Relaxed crystal structures

MgAl3ON3 (Pmn21), relaxed in HSE06:
{"group": "Pmn2_1", "cell": {"a": 6.32, "b": 5.419, "c": 5.053}, "sites": [["Al", "2a", 0, 0.1813, 0], ["Al", "4b", 0.2574, 0.6594, 0.0005], ["Mg", "2a", 0, 0.8325, 0.5092], ["N", "2a", 0, 0.1867, 0.6319], ["O", "2a", 0, 0.8381, 0.0924], ["N", "4b", 0.2349, 0.3408, 0.1329]]}

AlSi3C3N (Pmn21), relaxed in HSE06:
{"group": "Pmn2_1", "cell": {"a": 6.171, "b": 5.314, "c": 5.044}, "sites": [["Si", "2a", 0, 0.1712, 0], ["Si", "4b", 0.2519, 0.6628, -0.0005], ["Al", "2a", 0, 0.8312, 0.499], ["C", "2a", 0, 0.1794, 0.6311], ["N", "2a", 0, 0.8367, 0.1052], ["C", "4b", 0.2385, 0.3376, 0.1308]]}

GeSi3C4 (Pmn21), relaxed in HSE06:
{"group": "Pmn2_1", "cell": {"a": 6.214, "b": 5.379, "c": 5.102}, "sites": [["Si", "2a", 0, 0.1708, 0], ["Si", "4b", 0.2498, 0.6652, -0.0001], ["Ge", "2a", 0, 0.8343, 0.4991], ["C", "2a", 0, 0.179, 0.6288], ["C", "2a", 0, 0.8362, 0.1103], ["C", "4b", 0.2423, 0.338, 0.1289]]}

GeSi3C4 (Pmn21), relaxed in HSEsol:
{"group": "Pmn2_1", "cell": {"a": 6.189, "b": 5.358, "c": 5.083}, "sites": [["Si", "2a", 0, 0.1706, 0], ["Si", "4b", 0.2498, 0.6653, -0.0001], ["Ge", "2a", 0, 0.8343, 0.499], ["C", "2a", 0, 0.1784, 0.6287], ["C", "2a", 0, 0.8361, 0.1108], ["C", "4b", 0.2426, 0.3378, 0.1287]]}

BeB2CN4 (Pmn21), relaxed in HSE06:
{"group": "Pmn2_1", "cell": {"a": 5.16, "b": 4.381, "c": 4.201}, "sites": [["C", "2a", 0, 0.1791, 0], ["B", "4b", 0.25, 0.6689, -0.0004], ["Be", "2a", 0, 0.8382, 0.501], ["N", "2a", 0, 0.1945, 0.6457], ["N", "2a", 0, 0.8554, 0.1002], ["N", "4b", 0.2275, 0.337, 0.1261]]}

BeB2CN4 (P-6), relaxed in HSE06:
{"group": "P-6", "cell": {"a": 4.358, "c": 16.441}, "sites": [["B", "1a", 0, 0, 0], ["B", "1c", "1/3", "2/3", 0], ["B", "1e", "2/3", "1/3", 0], ["N", "3j", 0.3333, 0.3333, 0], ["B", "2g", 0, 0, 0.252], ["Be", "2h", "1/3", "2/3", 0.2521], ["C", "2i", "2/3", "1/3", 0.252], ["N", "6l", 0.6879, 0.6523, 0.252], ["B", "1b", 0, 0, 0.5], ["C", "1d", "1/3", "2/3", 0.5], ["Be", "1f", "2/3", "1/3", 0.5], ["N", "3k", 0.3121, 0.3477, 0.5]]}

BeBCN3 (P63/m), relaxed in HSE06:
{"group": "P6_3/m", "cell": {"a": 4.371, "c": 8.179}, "sites": [["B", "2a", 0, 0, 0.25], ["C", "2c", "1/3", "2/3", 0.25], ["Be", "2d", "2/3", "1/3", 0.25], ["N", "6h", 0.3118, 0.3479, 0.25]]}

BeB2CN4 (Pmmn), relaxed in HSE06:
{"group": "Pmmn", "origin": 2, "cell": {"a": 5.085, "b": 7.924, "c": 4.317}, "sites": [["Be", "2a", 0.25, 0.25, 0.1562], ["B", "4f", 0.5041, 0.25, 0.6645], ["C", "2b", 0.25, 0.75, 0.8252], ["N", "2a", 0.25, 0.25, 0.799], ["N", "2b", 0.25, 0.75, 0.1487], ["N", "4f", 0.5243, 0.25, 0.3297]]}

Be2BPN4 (Pmn21), relaxed in HSE06:
{"group": "Pmn2_1", "cell": {"a": 5.365, "b": 4.785, "c": 4.459}, "sites": [["B", "2a", 0, 0.1628, 0], ["Be", "4b", 0.2497, 0.6676, 0.0034], ["P", "2a", 0, 0.8423, 0.5018], ["N", "2a", 0, 0.1576, 0.6453], ["N", "2a", 0, 0.8572, 0.132], ["N", "4b", 0.2446, 0.3216, 0.1138]]}

BeSiB2N4 (Pmn21), relaxed in HSE06:
{"group": "Pmn2_1", "cell": {"a": 5.37, "b": 4.714, "c": 4.415}, "sites": [["Si", "2a", 0, 0.1687, 0], ["B", "4b", 0.2503, 0.6566, -0.004], ["Be", "2a", 0, 0.8235, 0.4989], ["N", "2a", 0, 0.1844, 0.6056], ["N", "2a", 0, 0.8158, 0.1075], ["N", "4b", 0.2513, 0.3533, 0.1381]]}

Be2BPN4 (Pc), relaxed in HSE06:
{"group": "Pn", "cell": {"a": 5.503, "b": 4.684, "c": 4.461, "beta": 90.02}, "sites": [["P", "2a", 0.125, 0.8272, 0], ["B", "2a", 0.3747, 0.3282, 0.0005], ["Be", "2a", 0.6243, 0.8315, -0.0007], ["Be", "2a", 0.8738, 0.3388, -0.0006], ["N", "2a", 0.108, 0.8173, 0.3696], ["N", "2a", 0.3829, 0.3206, 0.3556], ["N", "2a", 0.6418, 0.839, 0.3886], ["N", "2a", 0.8654, 0.353, 0.3893]]}

Be2BPN4 (I-4), relaxed in HSE06:
{"group": "I-4", "cell": {"a": 3.891, "c": 7.562}, "sites": [["P", "2a", 0, 0, 0], ["Be", "2b", 0, 0, 0.5], ["B", "2c", 0, 0.5, 0.25], ["Be", "2d", 0, 0.5, 0.75], ["N", "8g", 0.2237, 0.2579, 0.1279]]}
